Computed properties of Rb2I3BrF2 (Cmcm)

Rb2I3BrF2 was modelled from CsI2F (P4/mmm; itself a constructed crystal) by replacing 25% of the I by Br in an ordered pattern, then replacing Cs by Rb, then rearranging the Br and I atoms into a pattern of space group Amm2.

How was it computed?
The DFT code relaxed the cell in HSE06, with the DFT code's soft PAW datasets, plane waves to 420 eV, Gaussian smearing of 0.02 eV. That geometry also served for the hybrid PBE0-1/3+SOC. A copy was also relaxed with r2SCAN.

Computing times, on virtual CPUs of a shared AMD EPYC server
Method | k-points | One run
HSE06 | 3×3×3 | 1.8 min on 4 CPUs
r2SCAN | 3×3×3 | 1.7 min on 1 CPU
PBE0-1/3+SOC | 2×2×2 | 6.9 min on 6 CPUs
One run is the wall time to compute the 16-atom cell from scratch, at fixed geometry with those k-points, plus any analysis of its bands, orbitals and charges, which differs between methods.

The formation energy's elemental references include the Br2 molecule and the I2 molecule. PBE0-1/3 is a global hybrid on PBE, with a third of exact exchange in place of PBE0's quarter. PBE0-1/3 typically makes a semiconductor's gap 1.1 eV too wide.

Where are the atoms?
The crystal is orthorhombic, Cmcm (No. 63), with a = 8.516 Å, b = 15.842 Å, c = 8.422 Å. Its sites are F 4c (0, 0.5322, 1/4), 4c (0, 0.0389, 1/4); Br 4c (0, 0.3452, 1/4); I 4c (0, 0.1825, 1/4), 4c (0, 0.1466, 3/4), 4c (0, 0.6810, 1/4); Rb 8e (0.261, 0, 0). Rb has 4 F at 2.97 to 3.12 Å.

What does the calculation predict?
Property | HSE06 | r2SCAN | PBE0-1/3+SOC
Band gap (eV) | 2.32 | 1.44 | 3.52
Formation energy (eV/atom) | −1.432 | −1.562 | n/a
Volume per atom (Å³) | 35.50 | 34.29 | n/a
Harmonic-mean electron mass (m_e) | n/a | 0.408 | n/a
Harmonic-mean hole mass (m_e) | n/a | 1.27 | n/a

In HSE06 the gap is direct in this ordered cell.

What is known of its stability?
At 0 K, PBEsol in a DFT program finds almost no stiffness against one strain. In HSE06 another ordering, of space group Pmm2, lies 3 meV/atom lower.